Relaxed surfaces of LaMg2Bi2 (P-3m1)

Miller indices refer to the conventional cell with roughly a = 4.9 Å, c = 7.6 Å. A slab's termination, or an adsorbate's site, needn't be the most stable one. Unless it was free, the lattice is the bulk crystal's, which may come from another functional.

A (10-11) slab (8 Bi, 4 La and 8 Mg atoms), relaxed in r2SCAN+rVV10:
20
Lattice="4.7793 0 0 2.3897 8.7429 0 0 0 28.7886" pbc="T T F"
Mg 2.39 1.659 8.39
Bi 4.779 0.2 8.467
Bi 2.39 4.421 8.917
La 4.779 6.628 9.234
Mg 4.779 3.112 10.055
Mg 2.39 8.621 11.383
Bi 4.779 7.21 12.358
La 2.39 4.819 12.455
Bi 4.779 2.452 12.901
Mg 2.39 1.07 13.649
Mg 4.779 6.618 15.14
Bi 2.39 5.237 15.887
La 4.779 2.87 16.333
Bi 2.39 0.478 16.431
Mg 2.39 7.81 17.405
Mg 2.39 4.576 18.734
La 2.39 1.06 19.554
Bi 4.779 3.268 19.871
Bi 2.39 7.488 20.321
Mg 4.779 6.029 20.399

A (11-25) slab (18 Bi, 9 La and 18 Mg atoms), relaxed in r2SCAN+rVV10:
45
Lattice="8.2781 0 0 4.139 14.2151 0 0 0 26.6728" pbc="T T F"
Bi 2.784 3.235 7.857
Bi 5.377 9.138 8.28
La 3.904 6.076 8.464
Mg 7.882 10.648 8.58
Mg 1.416 0.868 8.66
Bi 6.855 1.144 9.001
Mg 10.865 9.872 9.076
Mg 9.827 12.802 9.465
La 8.421 3.93 9.642
Bi 9.479 7.266 9.65
Bi 6.981 13.146 10.305
Mg 6.732 7.745 10.452
La 4.146 2.072 10.672
Mg 5.39 10.727 10.792
Bi 5.535 5.168 11.11
Mg 2.671 5.684 11.744
Bi 11.029 11.355 11.77
La 0.06 0.15 11.94
Mg 9.588 8.864 12.127
Bi 1.444 3.161 12.516
Bi 6.849 9.352 12.986
Mg 6.922 3.639 13.155
La 8.278 12.361 13.336
Mg 5.495 6.868 13.518
Bi 5.568 1.156 13.687
Bi 2.695 7.346 14.156
Mg 2.829 1.643 14.546
La 4.079 10.358 14.733
Mg 1.468 4.824 14.929
Bi 5.528 13.368 14.903
Bi 6.882 5.34 15.563
Mg 11.166 13.995 15.88
La 8.271 8.436 16.001
Mg 5.685 2.763 16.221
Bi 9.575 11.577 16.368
Bi 2.938 3.242 17.023
La 3.996 6.577 17.03
Mg 6.729 11.92 17.208
Mg 1.552 0.636 17.597
Bi 5.562 9.363 17.671
Mg 11.001 9.639 18.013
Mg 8.674 14.074 18.093
La 8.513 4.431 18.209
Bi 7.04 1.37 18.393
Bi 9.633 7.272 18.816

A (10-13) slab (12 Bi, 6 La and 12 Mg atoms), relaxed in r2SCAN+rVV10:
30
Lattice="4.7793 0 0 2.3897 14.6113 0 0 0 28.3958" pbc="T T F"
Bi 2.39 1.903 7.817
Mg 4.779 0.349 8.137
La 4.779 3.879 8.895
Mg 4.779 8.091 9.271
Bi 2.39 6.223 9.454
Mg 4.779 10.999 9.5
Bi 2.39 12.75 9.957
La 2.39 0.379 10.894
Mg 2.39 4.416 11.779
Bi 4.779 2.674 11.887
Mg 2.39 7.81 11.944
Bi 4.779 9.479 12.223
La 2.39 11.579 13.07
Mg 4.779 0.799 14.083
Bi 4.779 13.764 14.085
Mg 4.779 4.343 14.313
Bi 2.39 5.989 14.311
La 4.779 8.174 15.326
Bi 2.39 10.274 16.173
Bi 4.779 2.468 16.509
Mg 4.779 11.943 16.452
Mg 2.39 0.726 16.617
La 2.39 4.763 17.501
Bi 4.779 7.004 18.438
Mg 2.39 8.755 18.895
Bi 4.779 13.53 18.942
Mg 2.39 11.662 19.124
La 4.779 1.263 19.501
Mg 4.779 4.793 20.259
Bi 2.39 3.239 20.579

A (31-41) slab (18 Bi, 9 La and 18 Mg atoms), relaxed in r2SCAN+rVV10:
45
Lattice="9.0636 0 0 0.2429 14.8035 0 0 0 25.6645" pbc="T T F"
Bi 1.663 0.094 7.83
La 1.618 11.743 8.518
Mg 2.705 2.644 8.735
Bi 1.241 8.41 8.678
Bi 8.263 3.969 8.84
Mg 7.989 6.771 8.977
Mg 5.032 10.833 9.044
Mg 1.917 5.498 9.184
La 8.027 0.772 9.537
Bi 7.696 12.312 9.686
Bi 5.588 7.981 9.978
Mg 8.155 9.537 10.404
La 5.313 4.655 10.519
Mg 2.703 14.634 10.561
Bi 4.947 1.4 10.929
Bi 3.206 11.857 11.339
Mg 5.735 13.363 11.526
Mg 8.953 3.845 11.646
La 2.759 8.56 11.663
Bi 2.422 5.292 12.197
Bi 0.425 1.014 12.418
Mg 6.34 7.705 12.793
La 0.243 12.489 12.832
Mg 2.967 2.469 12.872
Bi 8.882 9.161 13.247
Bi 6.884 4.883 13.468
La 6.547 1.614 14.001
Mg 0.354 6.33 14.018
Mg 3.815 11.615 14.138
Bi 6.344 13.121 14.325
Bi 4.359 8.775 14.735
La 3.994 5.52 15.145
Mg 6.846 10.344 15.104
Mg 1.152 0.638 15.261
Bi 3.718 2.193 15.687
Bi 1.854 12.666 15.979
La 1.279 9.402 16.128
Mg 7.39 4.676 16.48
Mg 4.517 14.145 16.621
Mg 1.318 3.403 16.688
Bi 1.043 6.205 16.824
Mg 6.602 7.531 16.929
Bi 8.065 1.764 16.986
La 7.931 13.235 17.146
Bi 7.644 10.081 17.834

A (20-23) slab (14 Bi, 7 La and 14 Mg atoms), relaxed in r2SCAN+rVV10:
35
Lattice="4.7793 0 0 2.3897 19.7841 0 0 0 26.0901" pbc="T T F"
Bi 2.39 14.695 8.124
Bi 2.39 19.321 8.212
Mg 4.779 12.906 8.319
Mg 2.39 1.046 8.364
La 4.779 16.841 8.455
Mg 4.779 10.011 8.947
Bi 2.39 3.686 9.426
Bi 2.39 8.292 9.693
La 4.779 5.893 10.07
Mg 4.779 2.192 10.217
Mg 2.39 18.482 11.012
Bi 4.779 12.233 11.305
La 2.39 14.489 11.453
Mg 2.39 10.572 11.551
Bi 4.779 16.922 11.712
Mg 2.39 7.337 12.489
Bi 4.779 0.985 12.82
La 2.39 3.398 13.045
Bi 4.779 5.81 13.27
Mg 4.779 19.243 13.601
Bi 2.39 9.657 14.378
Mg 4.779 16.008 14.539
La 4.779 12.09 14.637
Bi 2.39 14.346 14.785
Mg 4.779 8.097 15.078
Mg 4.779 4.603 15.873
La 4.779 0.903 16.02
Bi 4.779 18.287 16.397
Bi 2.39 3.11 16.664
Mg 2.39 16.569 17.143
La 2.39 9.738 17.635
Mg 2.39 5.75 17.726
Mg 2.39 13.674 17.771
Bi 4.779 7.258 17.878
Bi 4.779 11.884 17.966

A (12-31) slab (14 Bi, 7 La and 14 Mg atoms), relaxed in r2SCAN+rVV10:
35
Lattice="9.0636 0 0 -2.7631 10.9635 0 0 0 27.997" pbc="T T F"
Bi 5.271 5.287 8.578
Mg -0.994 5.835 9.405
La 2.595 3.884 9.63
Bi -1.115 8.849 9.918
Bi -0.376 2.375 10.065
Mg 1.778 9.057 10.306
Mg 6.718 0.173 10.729
Mg 6.13 3.66 10.783
La 5.071 7.521 10.928
Bi 4.108 1.688 11.447
Bi 2.124 6.152 11.838
La 1.239 0.276 12.283
Mg 0.063 4.052 12.413
Mg -0.436 7.521 12.39
Bi 6.643 5.532 13.164
Bi 4.692 9.815 13.39
Mg 4.917 0.313 13.853
La 3.78 4.078 13.999
Mg 2.644 7.843 14.144
Bi 0.105 9.304 14.607
Bi 0.917 2.624 14.833
Mg 7.997 0.635 15.607
Mg 7.497 4.104 15.584
La 6.321 7.88 15.714
Bi 5.437 2.004 16.159
Bi 3.453 6.468 16.55
La 2.489 0.635 17.069
Mg 1.431 4.496 17.214
Mg 0.843 7.983 17.268
Mg 3.02 10.063 17.691
Bi -1.127 5.781 17.932
Bi 5.912 10.27 18.079
La 4.966 4.272 18.367
Mg -0.509 2.321 18.592
Bi 2.29 2.869 19.419

A (21-30) slab (14 Bi, 7 La and 14 Mg atoms), relaxed in r2SCAN+rVV10:
35
Lattice="7.7011 0 0 0 12.645 0 0 0 26.0694" pbc="T T F"
Bi 1.784 11.66 7.777
Mg 4.01 0.742 8.542
Bi 5.894 6.332 8.693
La 7.682 9.173 8.686
Mg 5.1 3.423 9.133
Bi 1.919 3.466 9.176
Mg 3.145 5.995 9.34
La 0.009 0.868 9.868
Mg 2.721 10.859 10.351
Bi 5.654 10.934 10.352
Mg 5.015 8.107 10.891
Bi 1.99 8.08 10.967
La 7.693 5.381 11.382
Mg 2.847 2.797 11.834
Bi 5.803 2.728 12.039
Mg 4.849 0.025 12.492
Bi 1.896 0.058 12.522
La 0 9.935 13.035
Bi 5.805 7.168 13.548
Mg 2.852 7.201 13.577
Bi 1.898 4.498 14.031
Mg 4.854 4.428 14.235
La 0.008 1.845 14.688
Bi 5.711 11.791 15.103
Mg 2.686 11.763 15.178
Bi 2.047 8.937 15.717
Mg 4.98 9.012 15.719
La 7.692 6.357 16.201
Mg 4.556 1.231 16.729
Mg 2.601 3.803 16.936
Bi 5.782 3.76 16.893
Bi 1.807 0.894 17.376
La 0.019 10.698 17.383
Mg 3.691 6.483 17.527
Bi 5.917 8.21 18.293
